Relaxed structures from a DFT study of the reaction Ge2H6(g) → GeH3* + GeH3* (dissociative adsorption) at two bonded surface atoms (bare Ge and bare Ge) on otherwise H-covered Si(110)

They can include metastable forms and reference structures, such as a clean host or a free molecule. Learned potentials proposed many of the starting structures, and made any amorphous part.

A slab (Ge4H28Si58), relaxed in r2SCAN+rVV10 with the first 24 atoms held:
90
Lattice="11.5311 0 0 0 10.8716 0 0 0 27.5" pbc="T T F"
H 0 0.499 6
H 3.844 0.499 6
H 7.687 0.499 6
H 1.922 3.578 6
H 5.766 3.578 6
H 9.609 3.578 6
H 0 5.934 6
H 3.844 5.934 6
H 7.687 5.934 6
H 1.922 9.014 6
H 5.766 9.014 6
H 9.609 9.014 6
Si 0 1.359 7.217
Si 3.844 1.359 7.217
Si 7.687 1.359 7.217
Si 1.922 2.718 7.217
Si 5.766 2.718 7.217
Si 9.609 2.718 7.217
Si 0 6.795 7.217
Si 3.844 6.795 7.217
Si 7.687 6.795 7.217
Si 1.922 8.154 7.217
Si 5.766 8.154 7.217
Si 9.609 8.154 7.217
Si 0 0 9.129
Si 3.843 0.004 9.138
Si 1.924 4.073 9.131
Si 5.765 4.083 9.124
Si 9.611 4.079 9.129
Si 0.005 5.435 9.13
Si 3.84 5.436 9.129
Si 7.689 5.435 9.129
Si 1.922 9.516 9.128
Si 5.761 9.514 9.131
Si 9.609 9.514 9.129
Si 7.685 10.869 9.128
Si 0.004 1.357 11.048
Si 7.687 1.358 11.047
Si 5.757 2.708 11.034
Si 9.612 2.713 11.042
Si 3.836 6.804 11.042
Si 7.682 6.798 11.046
Si 9.614 8.145 11.04
Si 3.84 1.346 11.076
Si 1.926 2.717 11.051
Si 0.007 6.793 11.051
Si 1.921 8.169 11.054
Si 5.76 8.157 11.052
Si 5.747 4.119 12.934
Si 7.696 10.838 12.945
Si 0.007 0.006 12.973
Si 3.862 0.051 13.045
Si 1.918 4.05 12.986
Si 9.61 4.075 12.956
Si 0.008 5.427 12.967
Si 3.812 5.446 12.959
Si 7.695 5.435 12.965
Si 1.944 9.537 12.975
Si 5.749 9.515 12.973
Si 9.63 9.502 12.955
Ge 5.595 2.423 14.613
Si 7.709 1.34 14.855
Si 0 1.385 14.876
Si 1.963 2.665 14.881
Si 9.604 2.713 14.864
Si 0.005 6.799 14.872
Si 3.835 6.81 14.873
Si 7.692 6.809 14.869
Si 5.765 8.143 14.883
Si 9.617 8.144 14.869
Si 1.917 8.157 14.878
Ge 3.721 1.036 15.306
H 7.657 0.482 16.078
H 11.504 0.503 16.084
H 1.881 3.577 16.069
H 9.583 3.586 16.078
H 5.753 3.74 16.071
H 0.006 5.934 16.093
H 3.82 5.923 16.078
H 7.713 5.931 16.082
H 1.906 9.008 16.106
H 5.776 9.003 16.107
H 9.61 9.02 16.082
Ge 6.067 3.828 17.62
H 7.575 3.637 17.721
H 5.689 5.259 17.985
H 5.348 0.77 18.477
H 3.335 2.259 18.458
Ge 4.812 2.154 18.798
H 5.015 2.452 20.282

A slab (Ge4H28Si58), relaxed in r2SCAN+rVV10 with the first 24 atoms held:
90
Lattice="11.5311 0 0 0 10.8716 0 0 0 27.5" pbc="T T F"
H 0 0.499 6
H 3.844 0.499 6
H 7.687 0.499 6
H 1.922 3.578 6
H 5.766 3.578 6
H 9.609 3.578 6
H 0 5.934 6
H 3.844 5.934 6
H 7.687 5.934 6
H 1.922 9.014 6
H 5.766 9.014 6
H 9.609 9.014 6
Si 0 1.359 7.217
Si 3.844 1.359 7.217
Si 7.687 1.359 7.217
Si 1.922 2.718 7.217
Si 5.766 2.718 7.217
Si 9.609 2.718 7.217
Si 0 6.795 7.217
Si 3.844 6.795 7.217
Si 7.687 6.795 7.217
Si 1.922 8.154 7.217
Si 5.766 8.154 7.217
Si 9.609 8.154 7.217
Si 0 0 9.13
Si 3.843 0.005 9.141
Si 1.924 4.072 9.131
Si 5.765 4.084 9.124
Si 9.612 4.079 9.129
Si 0.007 5.435 9.131
Si 3.84 5.437 9.129
Si 7.689 5.435 9.13
Si 1.923 9.516 9.13
Si 5.761 9.514 9.131
Si 9.61 9.513 9.128
Si 7.685 10.867 9.124
Si 0.006 1.357 11.049
Si 7.688 1.359 11.038
Si 5.757 2.707 11.032
Si 9.613 2.713 11.043
Si 3.835 6.803 11.043
Si 7.682 6.798 11.046
Si 9.615 8.142 11.039
Si 3.84 1.343 11.083
Si 1.928 2.716 11.052
Si 0.009 6.792 11.052
Si 1.922 8.17 11.057
Si 5.759 8.156 11.052
Si 5.748 4.117 12.932
Si 7.696 10.833 12.927
Si 0.007 0.006 12.975
Si 1.918 4.048 12.986
Si 9.609 4.074 12.959
Si 0.008 5.425 12.968
Si 3.813 5.445 12.96
Si 7.695 5.436 12.966
Si 1.945 9.538 12.98
Si 5.748 9.515 12.971
Si 9.632 9.501 12.952
Si 3.862 0.054 13.06
Ge 5.601 2.419 14.609
Si 7.713 1.328 14.834
Si 0 1.385 14.879
Si 1.962 2.667 14.884
Si 9.6 2.709 14.867
Si 0.005 6.798 14.874
Si 3.841 6.812 14.872
Si 7.695 6.807 14.871
Si 5.771 8.145 14.882
Si 9.619 8.145 14.868
Si 1.918 8.155 14.881
Ge 3.727 1.045 15.329
H 7.665 0.444 16.037
H 5.879 3.754 16.048
H 11.505 0.501 16.086
H 1.86 3.587 16.065
H 9.553 3.575 16.087
H 0.002 5.934 16.094
H 3.831 5.926 16.079
H 7.717 5.931 16.084
H 1.909 9.005 16.11
H 5.78 9.006 16.104
H 9.612 9.021 16.08
Ge 5.556 3.795 17.596
H 4.046 3.628 17.679
H 5.974 5.202 18.012
H 6.237 0.698 18.342
H 8.262 2.161 18.313
Ge 6.795 2.063 18.705
H 6.655 2.299 20.204

A slab (Ge4H28Si58), relaxed in r2SCAN+rVV10 with the first 24 atoms held:
90
Lattice="11.5311 0 0 0 10.8716 0 0 0 27.5" pbc="T T F"
H 0 0.499 6
H 3.844 0.499 6
H 7.687 0.499 6
H 1.922 3.578 6
H 5.766 3.578 6
H 9.609 3.578 6
H 0 5.934 6
H 3.844 5.934 6
H 7.687 5.934 6
H 1.922 9.014 6
H 5.766 9.014 6
H 9.609 9.014 6
Si 0 1.359 7.217
Si 3.844 1.359 7.217
Si 7.687 1.359 7.217
Si 1.922 2.718 7.217
Si 5.766 2.718 7.217
Si 9.609 2.718 7.217
Si 0 6.795 7.217
Si 3.844 6.795 7.217
Si 7.687 6.795 7.217
Si 1.922 8.154 7.217
Si 5.766 8.154 7.217
Si 9.609 8.154 7.217
Si 0.002 0.001 9.127
Si 3.846 0.005 9.139
Si 7.682 0.002 9.131
Si 1.926 4.075 9.131
Si 5.763 4.072 9.14
Si 9.607 4.076 9.127
Si 0 5.428 9.124
Si 3.845 5.434 9.13
Si 7.685 5.431 9.125
Si 1.924 9.517 9.125
Si 5.764 9.514 9.13
Si 9.608 9.52 9.125
Si 0.003 1.367 11.04
Si 9.605 2.71 11.04
Si 3.841 6.798 11.046
Si 7.692 6.799 11.034
Si 11.526 6.791 11.036
Si 1.916 8.149 11.034
Si 5.767 8.151 11.046
Si 9.612 8.157 11.036
Si 3.847 1.351 11.076
Si 7.679 1.36 11.053
Si 1.929 2.718 11.053
Si 5.761 2.725 11.077
Si 7.702 5.442 12.948
Si 11.521 5.425 12.948
Si 1.906 9.506 12.948
Si 9.617 9.524 12.948
Si 0.002 0.014 12.958
Si 1.922 4.084 12.967
Si 5.765 4.116 12.987
Si 9.606 4.062 12.958
Si 3.835 5.459 12.979
Si 5.773 9.49 12.978
Si 3.842 10.832 12.986
Si 7.686 10.865 12.967
Ge 3.82 1.325 14.945
Si 7.705 1.348 14.882
Si -0.001 1.372 14.876
Si 1.902 2.729 14.881
Si 9.608 2.705 14.877
Ge 5.786 2.751 14.947
Si 3.82 6.832 14.894
Si 7.728 6.802 14.853
Si 11.515 6.785 14.853
Si 1.88 8.146 14.854
Si 5.79 8.117 14.892
Si 9.624 8.164 14.853
H 0.007 0.493 16.086
H 7.708 0.479 16.099
H 1.899 3.597 16.098
H 9.601 3.584 16.087
H 3.756 5.946 16.094
H 7.817 5.926 16.056
H 11.51 5.922 16.074
H 1.791 9.023 16.057
H 5.857 9.003 16.093
H 9.628 9.026 16.074
Ge 3.861 0.279 17.145
Ge 5.73 3.794 17.148
H 3.724 9.636 17.149
H 5.909 5.304 17.161
H 5.191 0.639 17.808
H 4.377 3.47 17.782
H 2.726 0.875 17.976
H 6.83 3.163 18

A slab (Ge4H28Si58), relaxed in r2SCAN+rVV10 with the first 24 atoms held:
90
Lattice="11.5311 0 0 0 10.8716 0 0 0 27.5" pbc="T T F"
H 0 0.499 6
H 3.844 0.499 6
H 7.687 0.499 6
H 1.922 3.578 6
H 5.766 3.578 6
H 9.609 3.578 6
H 0 5.934 6
H 3.844 5.934 6
H 7.687 5.934 6
H 1.922 9.014 6
H 5.766 9.014 6
H 9.609 9.014 6
Si 0 1.359 7.217
Si 3.844 1.359 7.217
Si 7.687 1.359 7.217
Si 1.922 2.718 7.217
Si 5.766 2.718 7.217
Si 9.609 2.718 7.217
Si 0 6.795 7.217
Si 3.844 6.795 7.217
Si 7.687 6.795 7.217
Si 1.922 8.154 7.217
Si 5.766 8.154 7.217
Si 9.609 8.154 7.217
Si 0.002 0.001 9.127
Si 3.846 0.005 9.139
Si 7.683 0.002 9.131
Si 1.927 4.075 9.131
Si 5.763 4.072 9.14
Si 9.607 4.076 9.127
Si 0 5.428 9.125
Si 3.845 5.434 9.13
Si 7.685 5.432 9.125
Si 1.924 9.517 9.125
Si 5.764 9.514 9.13
Si 9.609 9.52 9.125
Si 0.004 1.367 11.041
Si 9.605 2.71 11.041
Si 3.842 6.798 11.046
Si 7.693 6.799 11.034
Si 11.527 6.791 11.036
Si 1.917 8.149 11.034
Si 5.767 8.151 11.046
Si 9.613 8.157 11.036
Si 3.848 1.351 11.077
Si 7.679 1.359 11.054
Si 1.93 2.717 11.053
Si 5.761 2.726 11.077
Si 7.703 5.442 12.948
Si 11.522 5.425 12.948
Si 1.906 9.507 12.948
Si 9.618 9.524 12.948
Si 0.002 0.014 12.958
Si 1.922 4.084 12.967
Si 5.766 4.117 12.987
Si 9.607 4.062 12.958
Si 3.835 5.46 12.979
Si 5.774 9.489 12.979
Si 3.843 10.832 12.987
Si 7.687 10.865 12.968
Ge 3.822 1.326 14.946
Si 7.706 1.348 14.882
Si 0 1.371 14.877
Si 1.902 2.729 14.882
Si 9.609 2.705 14.877
Ge 5.788 2.752 14.947
Si 3.82 6.832 14.893
Si 7.729 6.801 14.854
Si 11.516 6.784 14.853
Si 1.881 8.147 14.854
Si 5.79 8.116 14.893
Si 9.626 8.164 14.853
H 0.007 0.493 16.087
H 7.707 0.48 16.1
H 1.899 3.597 16.099
H 9.601 3.584 16.087
H 3.754 5.946 16.094
H 7.819 5.925 16.057
H 11.512 5.922 16.074
H 1.791 9.024 16.057
H 5.858 9.002 16.093
H 9.63 9.026 16.075
Ge 3.865 0.277 17.145
Ge 5.736 3.796 17.147
H 3.723 9.635 17.15
H 5.893 5.309 17.156
H 5.198 0.632 17.805
H 4.393 3.453 17.793
H 2.733 0.877 17.98
H 6.852 3.182 17.991

A slab (Ge4H28Si58), relaxed in r2SCAN+rVV10 with the first 24 atoms held:
90
Lattice="11.5311 0 0 0 10.8716 0 0 0 27.5" pbc="T T F"
H 0 0.499 6
H 3.844 0.499 6
H 7.687 0.499 6
H 1.922 3.578 6
H 5.766 3.578 6
H 9.609 3.578 6
H 0 5.934 6
H 3.844 5.934 6
H 7.687 5.934 6
H 1.922 9.014 6
H 5.766 9.014 6
H 9.609 9.014 6
Si 0 1.359 7.217
Si 3.844 1.359 7.217
Si 7.687 1.359 7.217
Si 1.922 2.718 7.217
Si 5.766 2.718 7.217
Si 9.609 2.718 7.217
Si 0 6.795 7.217
Si 3.844 6.795 7.217
Si 7.687 6.795 7.217
Si 1.922 8.154 7.217
Si 5.766 8.154 7.217
Si 9.609 8.154 7.217
Si 0.003 0.001 9.127
Si 3.846 0.005 9.14
Si 7.683 0.002 9.131
Si 1.927 4.075 9.131
Si 5.763 4.072 9.139
Si 9.607 4.076 9.127
Si 0 5.428 9.125
Si 3.845 5.435 9.13
Si 7.685 5.432 9.125
Si 1.924 9.517 9.126
Si 5.764 9.514 9.13
Si 9.609 9.52 9.125
Si 0.004 1.367 11.039
Si 9.606 2.71 11.04
Si 3.843 6.798 11.046
Si 7.692 6.799 11.034
Si 11.527 6.792 11.036
Si 1.917 8.149 11.034
Si 5.767 8.151 11.046
Si 9.613 8.157 11.036
Si 3.848 1.351 11.077
Si 7.679 1.36 11.054
Si 1.93 2.718 11.054
Si 5.761 2.726 11.077
Si 7.703 5.441 12.949
Si 11.522 5.425 12.948
Si 1.906 9.507 12.948
Si 9.618 9.525 12.948
Si 0.003 0.015 12.956
Si 1.923 4.085 12.967
Si 5.766 4.115 12.988
Si 9.607 4.063 12.957
Si 3.836 5.46 12.98
Si 5.773 9.489 12.98
Si 3.842 10.833 12.988
Si 7.686 10.866 12.968
Ge 3.823 1.326 14.949
Si 7.71 1.349 14.883
Si 0.002 1.372 14.874
Si 1.904 2.73 14.881
Si 9.613 2.706 14.876
Ge 5.791 2.751 14.949
Si 3.819 6.834 14.894
Si 7.728 6.802 14.853
Si 11.513 6.785 14.852
Si 1.879 8.147 14.854
Si 5.79 8.117 14.895
Si 9.624 8.165 14.852
H 0.007 0.492 16.082
H 7.714 0.481 16.101
H 1.897 3.597 16.099
H 9.607 3.584 16.087
H 3.75 5.948 16.094
H 7.819 5.926 16.056
H 11.506 5.924 16.074
H 1.789 9.022 16.059
H 5.863 9.003 16.094
H 9.628 9.026 16.074
Ge 3.837 0.267 17.144
Ge 5.728 3.8 17.146
H 3.778 9.619 17.129
H 5.892 5.312 17.152
H 4.379 3.46 17.783
H 5.123 0.685 17.856
H 2.645 0.797 17.94
H 6.836 3.183 18
